Relaxed structures from a DFT study of an O vacancy holding one H in amorphous In-Ga-Zn oxide (In:Ga:Zn = 1:4:1)

They can include metastable forms and reference structures, such as a clean host or a free molecule. Learned potentials proposed many of the starting structures, and made any amorphous part.

A periodic cell (Ga48HIn12O101Zn12, charge -1), relaxed in HSE06:
174
Lattice="12.8583 0 0 0 12.8583 0 0 0 12.8583" pbc="T T T"
Ga 11.845 8.092 0.009
Ga 6.114 10.139 0.14
O 2.611 10.906 0.087
Ga 9.684 2.354 0.26
Ga 6.465 6.707 0.342
In 1.723 12.817 0.284
Ga 3.447 5.127 0.57
O 10.922 6.484 0.618
O 5.999 1.172 0.702
O 8.117 5.835 0.745
O 7.412 11.449 0.65
Zn 11.582 12.406 0.838
O 11.204 1.563 0.9
O 6.714 8.497 0.913
O 4.14 3.409 0.979
O 1.472 2.063 1.263
Ga 5.04 12.422 1.27
Zn 7.015 4.286 1.492
Ga 8.999 11.355 1.616
O 3.427 0.389 1.741
O 8.612 2.83 1.715
O 2.007 8.846 1.717
O 5.105 10.578 1.684
O 0.449 12.181 1.797
O 5.836 5.925 1.928
O 11.757 8.753 1.916
Ga 3.136 2.26 2.003
In 12.532 2.722 2.006
O 2.98 5.736 2.306
Ga 11.278 5.998 2.339
Zn 3.559 9.71 2.314
Zn 7.058 1.522 2.356
O 11.047 4.186 2.55
O 10.558 11.953 2.542
Ga 0.569 8.184 2.591
O 8.838 9.709 2.593
O 0.18 6.365 2.782
In 6.836 8.789 2.95
O 8.217 12.808 3.001
O 6.472 3.188 3.092
Ga 4.556 6.444 3.102
O 5.62 0.013 3.19
Ga 9.405 3.548 3.192
Ga 10.374 8.886 3.163
O 10.134 7.041 3.402
Ga 0.319 12.842 3.447
Ga 1.588 5.389 3.533
O 4.654 8.284 3.453
O 11.921 1.333 3.597
O 0.928 3.68 3.602
Ga 10.005 0.46 3.666
O 3.697 2.473 3.783
In 3.734 0.037 4.032
O 3.364 10.718 4.109
Ga 6.958 11.979 4.093
O 1.799 0.585 4.338
Ga 5.198 3.55 4.276
O 0.71 8.74 4.288
O 9.621 2.159 4.407
O 8.621 4.671 4.363
O 6.348 10.259 4.396
O 4.689 5.294 4.53
Ga 8.77 6.443 4.511
O 7.269 7.49 4.516
Zn 1.535 10.395 4.702
Zn 1.831 2.508 4.842
O 12.836 11.643 4.84
O 10.675 9.358 5.014
Ga 4.668 9.58 5.027
O 2.162 6.215 5.072
Zn 11.661 2.524 5.158
O 9.949 12.362 5.289
Ga 11.201 11.046 5.45
O 4.524 0.524 5.939
O 7.232 12.477 5.866
O 11.035 4.119 5.966
O 5.491 3.182 6.145
Zn 9.204 3.393 6.067
In 1.143 7.761 6.095
O 9.174 7.119 6.212
In 3.896 6.101 6.342
O 12.092 7.001 6.34
O 4.539 8.184 6.305
O 12.701 1.661 6.479
Ga 10.658 8.112 6.512
O 2.384 2.606 6.64
O 1.613 9.816 6.556
O 4.531 10.736 6.626
Ga 4.083 2.081 6.794
In 7.231 7.563 6.806
Ga 5.635 12.197 6.79
Ga 8.873 12.74 6.784
In 0.431 12.664 6.919
Ga 11.75 5.297 7.134
O 5.892 6.005 7.051
O 11.712 11.38 7.2
O 8.225 4.423 7.318
O 9.262 1.554 7.402
Ga 6.424 4.267 7.36
Ga 2.849 10.706 7.534
O 0.587 4.818 7.627
O 2.263 7.13 7.749
O 2.247 12.397 7.749
O 9.062 11.299 7.925
O 3.654 4.789 8.02
O 6.551 9.204 7.983
In 0.644 2.765 8.083
Ga 4.759 8.683 8.125
O 10.672 8.854 8.182
O 10.692 5.971 8.472
O 6.318 12.381 8.46
O 4.489 1.919 8.574
Ga 10.751 10.652 8.59
Ga 2.01 5.396 8.65
O 7.776 6.709 8.808
O 11.555 3.178 8.943
Ga 9.049 5.257 8.938
O 3.32 9.569 8.884
Ga 9.995 2.225 8.959
O 0.513 0.861 9.174
O 5.981 4.107 9.227
In 7.496 10.699 9.207
Ga 4.071 3.551 9.4
O 4.648 7.381 9.44
H 12.495 10.266 9.398
Zn 5.964 6.03 9.459
Ga 1.845 8.119 9.52
Ga 5.332 0.612 9.601
O 2.053 3.513 9.561
In 11.85 7.496 9.644
Ga 2.135 0.042 9.741
O 8.891 3.519 9.707
O 3.935 12.354 9.808
O 2.145 6.325 10.244
O 10.55 1.066 10.334
O 10.623 11.233 10.335
O 1.65 11.254 10.383
Ga 8.059 7.508 10.495
O 8.256 9.288 10.554
Zn 7.29 3.281 10.691
O 7.873 12.075 10.727
Ga 12.379 1.181 10.762
Zn 11.57 4.004 10.78
O 9.197 6.105 10.806
O 6.195 1.493 10.939
O 12.296 5.755 10.85
Ga 12.731 10.922 10.88
In 3.659 10.761 11.128
O 3.96 3.234 11.224
O 6.5 6.92 11.325
Ga 4.47 7.745 11.267
O 2.725 8.668 11.281
Ga 9.59 12.578 11.266
O 2.25 1.074 11.418
Ga 1.972 2.97 11.413
O 10.816 8.275 11.368
O 0.079 2.751 11.479
O 5.266 9.43 11.495
Zn 9.81 9.868 11.565
Ga 1.019 5.998 11.688
O 12.604 12.572 11.878
Ga 6.97 0.096 12.168
O 10.198 3.874 12.252
O 5.29 11.925 12.275
O 8.696 0.996 12.38
Ga 5.253 2.615 12.442
O 6.642 3.781 12.427
O 12.803 9.799 12.35
O 1.899 4.599 12.525
Ga 9.568 5.583 12.527
O 4.376 6.512 12.651
O 0.723 7.401 12.833
Ga 1.667 9.223 12.774
O 10.012 11.38 12.829

A periodic cell (Ga48HIn12O101Zn12, charge +1), relaxed in r2SCAN:
174
Lattice="12.8583 0 0 0 12.8583 0 0 0 12.8583" pbc="T T T"
Ga 11.85 8.151 0.135
Ga 6.177 10.111 0.126
In 1.765 0.035 0.307
Ga 9.658 2.42 0.268
Ga 6.474 6.686 0.327
Ga 3.441 5.144 0.587
O 7.484 11.423 0.608
O 6.011 1.156 0.691
O 8.139 5.842 0.716
O 10.971 6.495 0.655
O 11.17 1.613 0.922
O 6.761 8.477 0.892
Zn 11.618 12.514 0.92
O 4.17 3.44 0.999
O 1.507 2.089 1.245
Ga 5.06 12.416 1.248
Zn 7.032 4.287 1.502
O 5.089 10.572 1.607
Ga 9.034 11.364 1.624
O 3.449 0.396 1.739
O 8.588 2.85 1.722
O 2.031 8.946 1.715
O 0.508 12.19 1.81
O 5.89 5.931 1.948
Ga 3.168 2.285 2.007
In 12.554 2.764 1.981
O 11.789 8.777 1.991
O 2.998 5.77 2.321
Zn 7.063 1.508 2.363
Ga 11.306 6.001 2.382
Zn 3.637 9.649 2.355
O 10.603 11.938 2.529
O 11.056 4.19 2.569
Ga 0.625 8.21 2.612
O 8.878 9.704 2.577
O 0.214 6.389 2.797
In 6.905 8.732 2.936
O 8.261 12.793 2.978
O 6.45 3.167 3.082
Ga 4.596 6.428 3.117
Ga 9.413 3.541 3.196
Ga 10.386 8.872 3.206
O 5.656 12.849 3.17
O 10.14 7.026 3.436
O 4.699 8.275 3.464
Ga 0.368 12.847 3.459
O 11.962 1.335 3.579
O 0.946 3.694 3.592
Ga 1.613 5.412 3.559
Ga 10.053 0.454 3.663
O 3.69 2.446 3.797
In 3.763 0.044 4.033
O 3.427 10.72 4.088
Ga 7 11.954 4.07
Ga 5.201 3.534 4.288
O 0.747 8.766 4.314
O 9.639 2.136 4.399
O 8.595 4.63 4.375
O 6.421 10.229 4.364
O 1.805 0.549 4.466
O 4.692 5.278 4.544
Ga 8.781 6.396 4.537
O 7.272 7.445 4.529
Zn 1.614 10.404 4.679
Zn 1.838 2.529 4.823
O 12.857 11.604 4.81
Ga 4.738 9.576 5.021
Zn 11.703 2.548 5.115
O 2.163 6.233 5.111
O 10.652 9.336 5.056
O 10.022 12.353 5.296
Ga 11.246 11.005 5.466
O 7.28 12.51 5.841
O 4.528 0.551 5.946
O 11.037 4.119 5.927
Zn 9.219 3.334 6.049
In 1.169 7.816 6.133
O 5.452 3.161 6.156
O 9.174 7.066 6.246
O 12.11 7.018 6.33
O 4.549 8.199 6.334
In 3.892 6.102 6.356
O 12.607 1.636 6.501
Ga 10.648 8.077 6.527
O 4.639 10.787 6.537
O 2.332 2.612 6.635
O 1.708 9.891 6.564
Ga 8.917 12.77 6.746
Ga 4.03 2.084 6.807
In 7.207 7.551 6.78
Ga 5.694 12.268 6.769
In 0.514 12.66 6.754
Ga 11.772 5.31 7.067
O 5.878 5.981 7.078
O 11.832 11.265 7.221
O 8.197 4.37 7.263
O 9.26 1.577 7.39
Ga 6.394 4.228 7.35
Ga 3.006 10.788 7.462
O 0.581 4.831 7.621
O 2.222 7.189 7.826
O 2.269 12.435 7.757
O 9.056 11.335 7.924
O 3.629 4.809 8.048
O 6.574 9.181 7.991
In 0.617 2.774 8.059
Ga 4.77 8.688 8.164
O 10.65 8.799 8.233
O 10.644 5.888 8.406
Ga 10.681 10.624 8.49
O 6.25 12.38 8.5
O 4.379 1.901 8.601
Ga 1.981 5.413 8.678
Ga 8.99 5.189 8.817
O 7.764 6.65 8.806
O 3.523 9.811 8.923
Ga 9.989 2.215 8.957
O 11.55 3.159 8.994
O 0.486 0.914 9.169
O 5.962 4.06 9.224
In 7.45 10.708 9.19
H 1.159 10.578 9.347
Ga 4.035 3.558 9.421
Zn 5.922 5.992 9.42
O 4.62 7.359 9.438
Ga 5.25 0.624 9.624
O 2.017 3.547 9.585
Ga 1.638 8.094 9.578
Ga 2.084 0.113 9.679
O 8.883 3.523 9.711
In 11.339 7.334 9.83
O 3.821 12.387 9.884
O 1.175 11.217 10.077
O 10.925 11.059 10.247
O 10.579 0.996 10.292
O 2.045 6.348 10.281
Ga 8.024 7.494 10.468
O 8.287 9.278 10.474
Zn 7.28 3.278 10.693
O 7.981 12.049 10.718
Ga 12.397 1.258 10.757
Zn 11.531 4.009 10.786
O 9.392 6.274 10.769
O 6.19 1.479 10.927
O 12.237 5.771 10.902
In 3.817 10.701 11.057
Ga 12.52 11.02 11.198
O 3.935 3.223 11.25
O 6.521 6.839 11.3
Ga 4.461 7.715 11.259
O 2.76 8.701 11.263
Ga 9.621 12.655 11.32
O 2.171 1.083 11.366
Ga 1.947 3.004 11.432
O 10.783 8.414 11.544
O 5.376 9.361 11.466
O 0.05 2.807 11.551
Zn 9.681 9.939 11.591
Ga 0.964 6.013 11.751
O 12.612 12.696 11.966
Ga 6.992 0.103 12.136
O 10.169 3.921 12.231
O 5.357 11.896 12.219
O 8.68 1.062 12.361
O 6.652 3.782 12.428
Ga 5.256 2.623 12.455
Ga 9.61 5.654 12.526
O 12.809 9.85 12.517
O 1.876 4.622 12.567
O 4.393 6.517 12.667
O 2.527 11.001 12.657
Ga 1.709 9.253 12.759
O 10.092 11.454 12.761
O 0.735 7.457 12.854

A periodic cell (Ga48HIn12O101Zn12, charge +1), relaxed in HSE06:
174
Lattice="12.8583 0 0 0 12.8583 0 0 0 12.8583" pbc="T T T"
O 0.707 7.44 0.009
Ga 11.809 8.102 0.113
Ga 6.132 10.092 0.148
In 1.754 0.04 0.309
Ga 9.662 2.394 0.287
Ga 6.489 6.706 0.324
Ga 3.441 5.129 0.6
O 7.466 11.401 0.609
O 6.001 1.136 0.674
O 8.133 5.838 0.745
O 10.944 6.473 0.688
O 11.185 1.619 0.942
O 6.744 8.48 0.938
Zn 11.614 12.521 0.908
O 4.15 3.41 0.986
Ga 5.054 12.414 1.237
O 1.483 2.049 1.325
Zn 7.026 4.277 1.48
O 5.039 10.587 1.595
Ga 9.028 11.353 1.603
O 3.443 0.382 1.728
O 8.599 2.837 1.737
O 2.025 8.964 1.661
O 0.507 12.172 1.797
O 5.809 5.89 1.862
Ga 3.166 2.265 2.015
In 12.549 2.761 2.029
O 11.802 8.761 1.977
Zn 7.06 1.501 2.345
O 2.98 5.77 2.333
Ga 11.319 5.994 2.404
Zn 3.626 9.626 2.372
O 10.581 11.954 2.502
O 11.063 4.187 2.599
Ga 0.644 8.198 2.58
O 8.897 9.7 2.574
O 0.225 6.384 2.812
In 6.94 8.737 2.966
O 8.253 12.789 2.983
O 6.466 3.162 3.079
Ga 4.592 6.427 3.084
Ga 9.412 3.536 3.208
Ga 10.408 8.873 3.193
O 5.646 12.842 3.166
O 10.161 7.033 3.446
Ga 0.385 12.845 3.438
O 4.709 8.259 3.469
O 11.974 1.316 3.593
O 0.952 3.701 3.628
Ga 1.615 5.415 3.597
Ga 10.047 0.453 3.651
O 3.707 2.436 3.796
In 3.774 0.024 4.042
O 3.422 10.708 4.088
Ga 6.992 11.955 4.064
Ga 5.219 3.524 4.281
O 0.861 8.708 4.293
O 6.408 10.231 4.348
O 9.664 2.137 4.405
O 8.619 4.637 4.392
O 1.819 0.528 4.466
O 4.712 5.271 4.498
Ga 8.804 6.404 4.542
O 7.309 7.459 4.545
Zn 1.619 10.382 4.705
Zn 1.854 2.518 4.838
O 0.018 11.598 4.792
O 10.711 9.354 5.031
Ga 4.731 9.559 5.023
Zn 11.674 2.542 5.14
O 2.184 6.199 5.176
O 10.026 12.354 5.284
Ga 11.265 11.029 5.466
O 7.28 12.503 5.835
O 4.556 0.571 5.935
O 11.054 4.132 5.971
Zn 9.227 3.401 6.075
O 5.477 3.214 6.163
O 9.23 7.078 6.235
In 1.212 7.81 6.155
In 3.97 6.07 6.307
O 12.146 7.028 6.334
O 4.419 8.205 6.353
O 12.677 1.661 6.476
Ga 10.696 8.102 6.504
O 4.63 10.804 6.489
O 2.373 2.616 6.644
O 1.7 9.889 6.602
In 0.568 12.688 6.686
Ga 8.917 12.791 6.723
Ga 4.075 2.107 6.794
In 7.308 7.533 6.847
Ga 5.696 12.261 6.759
O 5.926 6.017 7.031
Ga 11.776 5.338 7.103
O 11.856 11.33 7.211
O 8.235 4.415 7.333
O 9.27 1.585 7.38
Ga 6.435 4.278 7.376
Ga 3.029 10.773 7.474
O 0.581 4.836 7.653
O 2.259 12.409 7.761
O 6.583 9.175 7.949
O 9.057 11.365 7.909
O 3.628 4.876 8.035
O 2.067 7.28 7.978
In 0.632 2.787 8.059
Ga 4.787 8.656 8.167
O 10.668 8.855 8.176
O 10.695 5.944 8.471
Ga 10.688 10.661 8.452
O 6.226 12.354 8.496
O 4.442 1.936 8.579
Ga 1.985 5.436 8.687
O 7.782 6.672 8.833
Ga 9.05 5.224 8.931
O 3.687 9.901 8.927
Ga 9.994 2.208 8.952
O 11.559 3.138 9.001
H 0.904 10.875 9.096
O 0.501 0.938 9.169
O 5.96 4.103 9.228
In 7.467 10.709 9.16
Ga 4.047 3.58 9.4
O 4.622 7.343 9.448
Zn 5.972 6.014 9.544
Ga 5.254 0.633 9.609
O 2.054 3.541 9.561
Ga 2.07 0.124 9.694
O 8.898 3.499 9.722
Ga 1.464 7.989 9.686
In 11.571 7.417 9.801
O 3.803 12.445 9.914
O 1.128 11.195 9.977
O 10.93 11.039 10.22
O 10.577 0.978 10.283
O 2.006 6.278 10.348
Ga 8.075 7.5 10.502
O 8.247 9.293 10.483
Ga 12.391 1.268 10.741
Zn 7.289 3.25 10.689
O 7.98 12.05 10.698
Zn 11.517 4.004 10.796
O 9.313 6.165 10.789
O 6.197 1.462 10.921
O 12.184 5.763 10.996
In 3.813 10.712 11.015
O 3.945 3.21 11.226
Ga 4.308 7.702 11.241
O 2.62 8.703 11.154
Ga 12.523 11.037 11.169
O 6.556 6.861 11.329
Ga 9.61 12.652 11.316
O 2.154 1.089 11.389
Ga 1.959 3.003 11.406
O 0.063 2.809 11.523
O 10.708 8.319 11.531
Zn 9.714 9.919 11.547
O 5.23 9.304 11.569
Ga 0.92 5.944 11.82
O 12.604 12.698 11.947
Ga 6.988 0.076 12.126
O 5.361 11.864 12.202
O 10.16 3.891 12.257
O 8.68 1.04 12.376
Ga 5.25 2.612 12.441
O 6.65 3.757 12.42
O 12.753 9.807 12.441
Ga 9.598 5.619 12.543
O 2.44 11.011 12.534
O 1.872 4.572 12.603
O 4.322 6.501 12.617
Ga 1.653 9.263 12.72
O 10.082 11.442 12.738

A periodic cell (Ga48HIn12O101Zn12, charge +1), relaxed in r2SCAN:
174
Lattice="12.8583 0 0 0 12.8583 0 0 0 12.8583" pbc="T T T"
Ga 11.898 8.167 0.12
Ga 6.209 10.156 0.156
In 1.732 0.058 0.333
Ga 9.674 2.425 0.25
Ga 6.494 6.692 0.349
Ga 3.439 5.154 0.528
O 11.002 6.495 0.612
O 7.47 11.471 0.642
O 6.022 1.193 0.704
O 8.146 5.84 0.723
O 11.167 1.596 0.916
O 6.751 8.496 0.886
Zn 11.604 12.478 0.918
O 4.164 3.46 0.981
O 1.504 2.129 1.191
Ga 5.059 12.45 1.28
Zn 7.018 4.281 1.497
O 5.097 10.587 1.626
Ga 9.025 11.362 1.643
O 3.446 0.433 1.742
O 8.595 2.864 1.697
O 2.007 8.92 1.783
O 0.475 12.214 1.839
Ga 3.15 2.314 1.997
In 12.541 2.743 1.983
O 5.91 5.953 1.963
O 11.757 8.777 1.98
O 3 5.764 2.255
Zn 7.088 1.516 2.365
Ga 11.282 6.005 2.354
Zn 3.616 9.688 2.36
O 11.043 4.194 2.542
O 8.845 9.7 2.579
O 10.591 11.923 2.554
Ga 0.574 8.236 2.668
O 0.185 6.409 2.758
In 6.862 8.747 2.94
O 8.248 12.791 2.996
O 6.455 3.168 3.073
Ga 4.567 6.444 3.083
O 5.643 0.005 3.183
Ga 9.41 3.544 3.186
Ga 10.353 8.864 3.202
O 10.113 7.017 3.422
O 4.677 8.289 3.449
O 0.941 3.693 3.534
Ga 1.595 5.409 3.456
Ga 0.328 12.845 3.501
O 11.919 1.337 3.597
Ga 10.03 0.438 3.687
O 3.678 2.485 3.781
In 3.738 0.061 4.024
O 3.398 10.729 4.11
Ga 6.98 11.966 4.088
Ga 5.195 3.538 4.265
O 1.8 0.607 4.373
O 9.587 2.127 4.39
O 8.576 4.634 4.351
O 0.611 8.822 4.357
O 6.4 10.241 4.382
O 4.721 5.294 4.51
Ga 8.75 6.396 4.536
O 7.246 7.451 4.518
Zn 1.579 10.421 4.713
Zn 1.819 2.547 4.796
O 2.169 6.28 4.946
O 12.846 11.639 4.89
Ga 4.718 9.599 5.031
O 10.601 9.317 5.061
Zn 11.659 2.491 5.164
O 10 12.333 5.322
Ga 11.228 10.979 5.465
O 4.501 0.535 5.942
O 10.974 4.077 5.921
O 7.259 12.5 5.862
Zn 9.15 3.278 6.021
O 5.404 3.145 6.127
In 1.152 7.771 6.092
In 3.868 6.086 6.277
O 12.08 6.987 6.345
O 9.109 7.07 6.258
O 4.663 8.186 6.302
Ga 10.613 8.049 6.524
O 12.547 1.587 6.554
O 2.283 2.585 6.614
O 1.727 9.829 6.559
O 4.621 10.771 6.59
In 7.107 7.577 6.74
Ga 3.984 2.071 6.795
Ga 5.667 12.268 6.787
Ga 8.891 12.717 6.787
Ga 11.728 5.266 7.044
In 0.378 12.611 6.969
O 5.823 5.981 7.123
O 8.102 4.314 7.203
O 11.755 11.166 7.246
Ga 6.296 4.207 7.35
O 9.248 1.533 7.407
Ga 2.962 10.802 7.461
O 0.539 4.778 7.569
O 2.395 7.03 7.567
O 2.249 12.443 7.751
O 3.632 4.698 7.98
O 9.005 11.266 7.957
In 0.61 2.723 8.078
O 6.483 9.1 8.119
Ga 4.663 8.611 8.161
O 10.644 8.719 8.261
O 10.575 5.809 8.378
Ga 1.983 5.414 8.491
Ga 10.623 10.546 8.542
O 6.262 12.382 8.507
O 4.398 1.885 8.575
Ga 8.905 5.123 8.712
O 7.731 6.602 8.815
O 3.391 9.728 8.905
Ga 9.978 2.193 8.965
O 11.55 3.119 9.014
O 0.437 0.799 9.175
O 5.928 4.06 9.236
In 7.379 10.675 9.245
Ga 3.987 3.519 9.408
Zn 5.871 5.993 9.394
O 4.515 7.328 9.527
Ga 5.237 0.616 9.622
O 1.988 3.49 9.557
Ga 1.585 9.025 9.633
O 8.852 3.511 9.681
Ga 2.036 12.813 9.727
In 11.178 7.244 9.827
O 3.841 12.327 9.848
H 3.002 6.772 10.007
O 1.32 11.064 10.138
O 2.207 6.215 10.173
O 10.548 0.975 10.3
O 10.959 11.053 10.264
Ga 8.017 7.492 10.441
O 8.382 9.256 10.424
Zn 7.248 3.279 10.671
O 12.387 5.783 10.69
Ga 12.367 1.225 10.76
Zn 11.583 4.029 10.776
O 9.392 6.299 10.805
O 7.951 12.024 10.755
O 6.175 1.483 10.925
Ga 12.624 11.011 11.145
O 3.913 3.197 11.241
In 3.816 10.796 11.201
O 6.507 6.915 11.314
Ga 4.617 7.829 11.337
Ga 9.606 12.627 11.333
O 2.167 1.034 11.354
Ga 1.935 2.969 11.41
O 2.852 8.784 11.368
O 5.481 9.491 11.41
O 0.044 2.778 11.536
O 10.88 8.427 11.5
Ga 1.041 6.082 11.649
Zn 9.745 9.924 11.586
O 12.593 12.677 11.975
Ga 6.988 0.141 12.151
O 10.199 3.93 12.206
O 5.336 11.96 12.268
O 8.683 1.07 12.354
O 6.632 3.813 12.408
Ga 5.247 2.633 12.452
O 1.881 4.658 12.484
Ga 9.609 5.645 12.539
O 12.834 9.883 12.552
O 4.409 6.555 12.671
O 0.78 7.475 12.784
Ga 1.727 9.281 12.835
O 2.571 11.02 12.84
O 10.066 11.433 12.784

A periodic cell (Ga48HIn12O101Zn12, charge +1), relaxed in HSE06:
174
Lattice="12.8583 0 0 0 12.8583 0 0 0 12.8583" pbc="T T T"
Ga 11.902 8.16 0.114
Ga 6.201 10.159 0.177
In 1.72 0.069 0.34
Ga 9.675 2.433 0.254
Ga 6.494 6.709 0.355
Ga 3.44 5.155 0.524
O 10.991 6.501 0.619
O 7.47 11.467 0.649
O 6.02 1.191 0.699
O 8.137 5.847 0.713
O 11.171 1.624 0.925
O 6.744 8.505 0.919
Zn 11.594 12.504 0.919
O 4.148 3.452 0.963
O 1.492 2.13 1.215
Ga 5.05 12.458 1.272
Zn 7.013 4.282 1.483
O 5.069 10.602 1.614
Ga 9.023 11.356 1.64
O 3.444 0.439 1.732
O 8.601 2.875 1.701
O 2.009 8.924 1.768
O 0.463 12.234 1.84
O 5.898 5.95 1.949
Ga 3.146 2.312 1.995
In 12.542 2.739 2.016
O 11.762 8.768 1.98
O 3.005 5.758 2.252
Zn 7.082 1.523 2.362
Ga 11.292 6.011 2.355
Zn 3.619 9.675 2.38
O 11.052 4.202 2.545
O 10.572 11.943 2.546
O 8.857 9.699 2.587
O 0.194 6.411 2.749
Ga 0.583 8.236 2.656
In 6.874 8.748 2.96
O 8.236 12.796 3.011
O 6.46 3.176 3.077
Ga 4.569 6.441 3.079
O 5.631 0.003 3.183
Ga 9.422 3.55 3.184
Ga 10.364 8.863 3.204
O 10.125 7.021 3.429
O 0.945 3.699 3.543
Ga 1.598 5.408 3.452
O 4.688 8.283 3.454
Ga 0.327 12.848 3.506
O 11.917 1.332 3.61
Ga 10.016 0.438 3.692
O 3.686 2.496 3.77
In 3.74 0.051 4.021
O 3.396 10.724 4.121
Ga 6.968 11.975 4.092
O 1.817 0.612 4.333
Ga 5.194 3.544 4.261
O 8.602 4.647 4.348
O 0.636 8.804 4.346
O 9.592 2.132 4.386
O 6.391 10.248 4.37
O 4.724 5.3 4.509
Ga 8.763 6.406 4.542
O 7.262 7.46 4.527
Zn 1.572 10.413 4.732
Zn 1.838 2.541 4.793
O 2.177 6.273 4.939
O 12.855 11.648 4.901
Ga 4.719 9.599 5.036
O 10.629 9.323 5.061
Zn 11.635 2.464 5.196
O 10 12.332 5.324
Ga 11.236 10.989 5.467
O 4.507 0.53 5.935
O 10.974 4.067 5.947
O 7.253 12.485 5.871
Zn 9.139 3.304 6.009
O 5.403 3.152 6.122
In 1.155 7.753 6.078
In 3.876 6.097 6.27
O 9.11 7.096 6.258
O 4.665 8.192 6.308
O 12.085 6.982 6.353
Ga 10.627 8.053 6.526
O 12.579 1.579 6.559
O 2.294 2.579 6.615
O 1.724 9.798 6.564
O 4.61 10.771 6.588
In 7.113 7.574 6.748
Ga 3.994 2.067 6.787
Ga 5.659 12.259 6.791
Ga 8.889 12.712 6.787
In 0.364 12.61 7.02
Ga 11.729 5.264 7.056
O 5.825 5.992 7.118
O 8.084 4.314 7.205
O 11.748 11.175 7.248
O 9.255 1.519 7.413
Ga 6.28 4.217 7.35
O 2.397 7.011 7.541
Ga 2.951 10.78 7.461
O 0.534 4.771 7.585
O 2.235 12.415 7.759
O 3.644 4.695 7.972
O 9.011 11.262 7.956
In 0.617 2.723 8.078
O 6.494 9.1 8.111
Ga 4.674 8.616 8.165
O 10.666 8.718 8.261
O 10.569 5.81 8.383
Ga 1.996 5.408 8.473
Ga 10.627 10.54 8.544
O 6.241 12.354 8.514
O 4.422 1.877 8.562
Ga 8.9 5.117 8.703
O 7.729 6.593 8.825
O 3.399 9.726 8.904
Ga 9.981 2.189 8.965
O 11.556 3.105 9.015
O 0.443 0.8 9.171
O 5.922 4.067 9.231
In 7.396 10.678 9.237
Ga 3.99 3.504 9.395
Zn 5.871 5.998 9.406
O 2.003 3.48 9.542
O 4.518 7.336 9.533
Ga 5.231 0.604 9.624
Ga 1.574 9.019 9.632
O 8.85 3.507 9.667
Ga 2.026 12.796 9.742
In 11.168 7.239 9.835
O 3.829 12.332 9.876
H 3 6.768 9.993
O 2.201 6.22 10.149
O 1.293 11.064 10.128
O 10.549 0.972 10.302
O 10.959 11.048 10.26
Ga 8.013 7.492 10.443
O 8.375 9.255 10.415
Zn 7.239 3.261 10.655
O 12.382 5.793 10.693
Ga 12.369 1.226 10.754
Zn 11.587 4.032 10.777
O 9.391 6.315 10.815
O 7.957 12.02 10.756
O 6.178 1.468 10.918
O 3.916 3.162 11.223
In 3.823 10.8 11.219
Ga 12.616 11.014 11.153
O 6.508 6.932 11.324
Ga 4.604 7.836 11.343
Ga 9.604 12.634 11.339
O 2.139 1.03 11.361
Ga 1.939 2.967 11.392
O 2.855 8.797 11.377
O 5.467 9.49 11.444
O 0.052 2.78 11.514
O 10.886 8.426 11.496
Ga 1.046 6.087 11.634
Zn 9.748 9.923 11.572
O 12.579 12.681 11.97
Ga 6.991 0.137 12.15
O 10.187 3.936 12.201
O 5.345 11.962 12.269
O 8.686 1.073 12.357
Ga 5.245 2.629 12.447
O 6.629 3.798 12.398
O 1.899 4.665 12.454
Ga 9.605 5.649 12.541
O 12.83 9.876 12.545
O 4.407 6.553 12.664
O 0.778 7.473 12.771
Ga 1.723 9.294 12.828
O 2.546 11.041 12.815
O 10.057 11.435 12.779
